Relaxed surfaces of NiAs2O6 (P-31m)

Miller indices refer to the conventional cell with roughly a = 4.8 Å, c = 4.4 Å. A slab's termination, or an adsorbate's site, needn't be the most stable one. Unless it was free, the lattice is the bulk crystal's, which may come from another functional.

A (0001) slab (8 As, 4 Ni and 24 O atoms), relaxed in r2SCAN:
36
Lattice="4.7725 0 0 0 8.2662 0 0 0 22.8349" pbc="T T F"
Ni 0.001 0 7.569
O 2.99 0 8.136
O 0.911 1.533 8.142
O 0.911 6.733 8.142
O 3.293 2.546 8.169
O 0.594 4.133 8.184
O 3.293 5.72 8.169
As 2.416 1.416 9.219
As 4.752 2.795 9.169
As 4.752 5.471 9.169
As 2.416 6.85 9.219
O 1.716 0 10.158
O 3.948 1.459 10.206
O 1.517 2.645 10.195
O 4.077 4.133 10.233
O 1.517 5.621 10.195
O 3.948 6.807 10.206
Ni 0.014 0 11.433
Ni 2.372 4.133 11.402
O 3.082 0 12.602
O 0.869 1.488 12.64
O 3.21 2.674 12.629
O 3.21 5.592 12.629
O 0.869 6.778 12.64
O 0.671 4.133 12.677
As 4.743 2.717 13.616
As 4.743 5.549 13.616
As 2.407 1.338 13.665
As 2.407 6.928 13.665
O 1.792 0 14.651
O 3.865 1.587 14.666
O 1.476 2.6 14.693
O 4.169 4.133 14.698
O 1.476 5.667 14.693
O 3.865 6.679 14.666
Ni 2.385 4.133 15.266

A (0001) slab with OH added as an adsorbate (16 As, 1 H, 8 Ni and 49 O atoms, net moment 1 μB), relaxed in r2SCAN with the first 38 atoms held:
74
Lattice="4.7725 8.2662 0 -4.7725 8.2662 0 0 0 22.8349" pbc="T T F"
Ni -4.771 8.266 6.319
Ni 0.001 8.266 6.319
O 0.594 4.133 6.934
O -1.479 5.72 6.919
O 3.293 5.72 6.919
O -3.862 6.733 6.892
O 0.911 6.733 6.892
O -1.783 8.266 6.886
O 2.99 8.266 6.886
O -3.862 9.8 6.892
O 0.911 9.8 6.892
O -1.479 10.812 6.919
O 3.293 10.812 6.919
O 0.594 12.399 6.934
As -0.021 2.795 7.919
As -0.021 5.471 7.919
As -0.021 11.061 7.919
As -0.021 13.738 7.919
As -2.357 6.85 7.969
As 2.416 6.85 7.969
As -2.357 9.682 7.969
As 2.416 9.682 7.969
O 1.517 2.645 8.945
O 1.517 5.621 8.945
O -3.057 8.266 8.908
O 1.716 8.266 8.908
O 1.517 10.911 8.945
O 1.517 13.887 8.945
O -0.824 1.459 8.956
O -0.695 4.133 8.983
O -0.824 6.807 8.956
O -0.824 9.725 8.956
O -0.695 12.399 8.983
O -0.824 15.073 8.956
Ni 2.372 4.133 10.152
Ni -4.758 8.266 10.183
Ni 0.014 8.266 10.183
Ni 2.372 12.399 10.152
O -1.696 8.268 11.346
O 0.671 4.134 11.43
O -1.552 5.605 11.355
O 3.21 5.594 11.378
O -3.903 6.775 11.389
O 0.876 6.781 11.384
O 3.086 8.266 11.351
O -3.907 9.751 11.39
O 0.868 9.754 11.393
O -1.57 10.937 11.375
O 3.215 10.931 11.364
O 0.652 12.395 11.403
As -0.033 2.716 12.361
As -0.033 5.558 12.358
As -2.362 6.919 12.407
As 2.413 6.927 12.415
As -2.369 9.599 12.416
As 2.41 9.606 12.409
As -0.039 10.99 12.359
As -0.024 13.806 12.361
O -0.913 1.595 13.417
O 1.465 2.598 13.446
O -0.638 4.146 13.421
O 1.47 5.668 13.445
O -0.9 6.694 13.401
O -2.983 8.254 13.397
O 1.796 8.27 13.398
O -0.908 9.853 13.411
O 1.48 10.9 13.417
O -0.61 12.398 13.442
O 1.503 13.886 13.41
O -0.898 14.941 13.414
Ni 2.383 4.135 13.997
Ni 2.404 12.358 14.174
O 2.227 12.562 15.911
H -2.842 5.196 16.113

A (0001) slab (16 As, 8 Ni and 48 O atoms), relaxed in r2SCAN with the first 38 atoms held:
72
Lattice="4.7725 8.2662 0 -4.7725 8.2662 0 0 0 22.8349" pbc="T T F"
Ni -4.771 8.266 6.319
Ni 0.001 8.266 6.319
O 0.594 4.133 6.934
O -1.479 5.72 6.919
O 3.293 5.72 6.919
O -3.862 6.733 6.892
O 0.911 6.733 6.892
O -1.783 8.266 6.886
O 2.99 8.266 6.886
O -3.862 9.8 6.892
O 0.911 9.8 6.892
O -1.479 10.812 6.919
O 3.293 10.812 6.919
O 0.594 12.399 6.934
As -0.021 2.795 7.919
As -0.021 5.471 7.919
As -0.021 11.061 7.919
As -0.021 13.738 7.919
As -2.357 6.85 7.969
As 2.416 6.85 7.969
As -2.357 9.682 7.969
As 2.416 9.682 7.969
O 1.517 2.645 8.945
O 1.517 5.621 8.945
O -3.057 8.266 8.908
O 1.716 8.266 8.908
O 1.517 10.911 8.945
O 1.517 13.887 8.945
O -0.824 1.459 8.956
O -0.695 4.133 8.983
O -0.824 6.807 8.956
O -0.824 9.725 8.956
O -0.695 12.399 8.983
O -0.824 15.073 8.956
Ni 2.372 4.133 10.152
Ni -4.758 8.266 10.183
Ni 0.014 8.266 10.183
Ni 2.372 12.399 10.152
O 0.67 4.133 11.427
O -1.562 5.594 11.378
O 3.209 5.593 11.379
O -3.905 6.778 11.39
O 0.868 6.779 11.39
O -1.693 8.266 11.351
O 3.081 8.267 11.352
O -3.905 9.754 11.391
O 0.868 9.754 11.39
O -1.564 10.94 11.38
O 3.21 10.939 11.378
O 0.667 12.399 11.426
As -0.031 2.717 12.366
As -0.03 5.549 12.365
As -2.367 6.927 12.414
As 2.406 6.928 12.415
As -2.367 9.604 12.415
As 2.406 9.605 12.415
As -0.032 10.984 12.366
As -0.031 13.815 12.366
O -0.909 1.589 13.417
O 1.474 2.599 13.444
O -0.604 4.135 13.449
O 1.475 5.667 13.443
O -0.907 6.681 13.414
O -2.981 8.265 13.4
O 1.792 8.267 13.401
O -0.908 9.853 13.416
O 1.474 10.867 13.444
O -0.606 12.399 13.448
O 1.475 13.932 13.444
O -0.908 14.946 13.416
Ni 2.383 4.133 14.018
Ni 2.385 12.398 14.018

A (0001) slab (16 As, 8 Ni and 48 O atoms), relaxed in HSE06+D4 with the first 38 atoms held:
72
Lattice="4.7725 8.2662 0 -4.7725 8.2662 0 0 0 22.8349" pbc="T T F"
Ni -4.771 8.266 6.319
Ni 0.001 8.266 6.319
O 0.594 4.133 6.934
O -1.479 5.72 6.919
O 3.293 5.72 6.919
O -3.862 6.733 6.892
O 0.911 6.733 6.892
O -1.783 8.266 6.886
O 2.99 8.266 6.886
O -3.862 9.8 6.892
O 0.911 9.8 6.892
O -1.479 10.812 6.919
O 3.293 10.812 6.919
O 0.594 12.399 6.934
As -0.021 2.795 7.919
As -0.021 5.471 7.919
As -0.021 11.061 7.919
As -0.021 13.738 7.919
As -2.357 6.85 7.969
As 2.416 6.85 7.969
As -2.357 9.682 7.969
As 2.416 9.682 7.969
O 1.517 2.645 8.945
O 1.517 5.621 8.945
O -3.057 8.266 8.908
O 1.716 8.266 8.908
O 1.517 10.911 8.945
O 1.517 13.887 8.945
O -0.824 1.459 8.956
O -0.695 4.133 8.983
O -0.824 6.807 8.956
O -0.824 9.725 8.956
O -0.695 12.399 8.983
O -0.824 15.073 8.956
Ni 2.372 4.133 10.152
Ni -4.758 8.266 10.183
Ni 0.014 8.266 10.183
Ni 2.372 12.399 10.152
O -1.696 8.266 11.341
O 3.076 8.266 11.341
O 0.66 4.133 11.41
O -1.555 5.602 11.365
O 3.217 5.602 11.365
O -3.897 6.772 11.379
O 0.875 6.772 11.379
O -3.897 9.76 11.379
O 0.875 9.76 11.379
O -1.555 10.93 11.365
O 3.217 10.93 11.365
O 0.66 12.399 11.41
As -0.027 2.718 12.34
As -0.027 5.548 12.34
As -0.027 10.984 12.34
As -0.027 13.814 12.34
As -2.364 6.927 12.388
As 2.408 6.927 12.388
As -2.364 9.605 12.388
As 2.408 9.605 12.388
O -0.91 1.596 13.382
O 1.476 2.598 13.399
O -0.596 4.133 13.407
O 1.476 5.669 13.399
O -0.91 6.67 13.382
O -2.972 8.266 13.365
O 1.801 8.266 13.365
O -0.91 9.862 13.382
O 1.476 10.864 13.399
O -0.596 12.399 13.407
O 1.476 13.935 13.399
O -0.91 14.937 13.382
Ni -2.384 4.133 13.975
Ni -2.384 12.399 13.975

A (0001) slab with OH added as an adsorbate (16 As, 1 H, 8 Ni and 49 O atoms, net moment 3 μB), relaxed in HSE06+D4 with the first 38 atoms held:
74
Lattice="4.7725 8.2662 0 -4.7725 8.2662 0 0 0 22.8349" pbc="T T F"
Ni -4.771 8.266 6.319
Ni 0.001 8.266 6.319
O 0.594 4.133 6.934
O -1.479 5.72 6.919
O 3.293 5.72 6.919
O -3.862 6.733 6.892
O 0.911 6.733 6.892
O -1.783 8.266 6.886
O 2.99 8.266 6.886
O -3.862 9.8 6.892
O 0.911 9.8 6.892
O -1.479 10.812 6.919
O 3.293 10.812 6.919
O 0.594 12.399 6.934
As -0.021 2.795 7.919
As -0.021 5.471 7.919
As -0.021 11.061 7.919
As -0.021 13.738 7.919
As -2.357 6.85 7.969
As 2.416 6.85 7.969
As -2.357 9.682 7.969
As 2.416 9.682 7.969
O 1.517 2.645 8.945
O 1.517 5.621 8.945
O -3.057 8.266 8.908
O 1.716 8.266 8.908
O 1.517 10.911 8.945
O 1.517 13.887 8.945
O -0.824 1.459 8.956
O -0.695 4.133 8.983
O -0.824 6.807 8.956
O -0.824 9.725 8.956
O -0.695 12.399 8.983
O -0.824 15.073 8.956
Ni 2.372 4.133 10.152
Ni -4.758 8.266 10.183
Ni 0.014 8.266 10.183
Ni 2.372 12.399 10.152
O -1.547 5.613 11.342
O -1.697 8.268 11.337
O 3.077 8.266 11.342
O 0.657 4.132 11.418
O 3.212 5.606 11.362
O -3.9 6.77 11.379
O 0.878 6.774 11.377
O -3.897 9.757 11.379
O 0.875 9.764 11.388
O -1.56 10.926 11.363
O 3.222 10.922 11.353
O 0.643 12.398 11.389
As -0.03 2.713 12.336
As -0.032 5.554 12.333
As -0.032 10.994 12.338
As -0.03 13.806 12.333
As -2.362 6.921 12.375
As 2.409 6.928 12.391
As -2.364 9.602 12.391
As 2.411 9.609 12.386
O -0.909 1.592 13.378
O 1.468 2.597 13.4
O -0.642 4.137 13.385
O 1.467 5.667 13.4
O -0.911 6.675 13.373
O -2.97 8.255 13.363
O 1.801 8.272 13.365
O -0.907 9.865 13.382
O 1.494 10.912 13.379
O -0.609 12.401 13.394
O 1.497 13.892 13.367
O -0.905 14.931 13.382
Ni 2.38 4.133 13.984
Ni -2.375 4.128 14.121
O 2.226 12.486 15.856
H -2.659 5.128 16.165
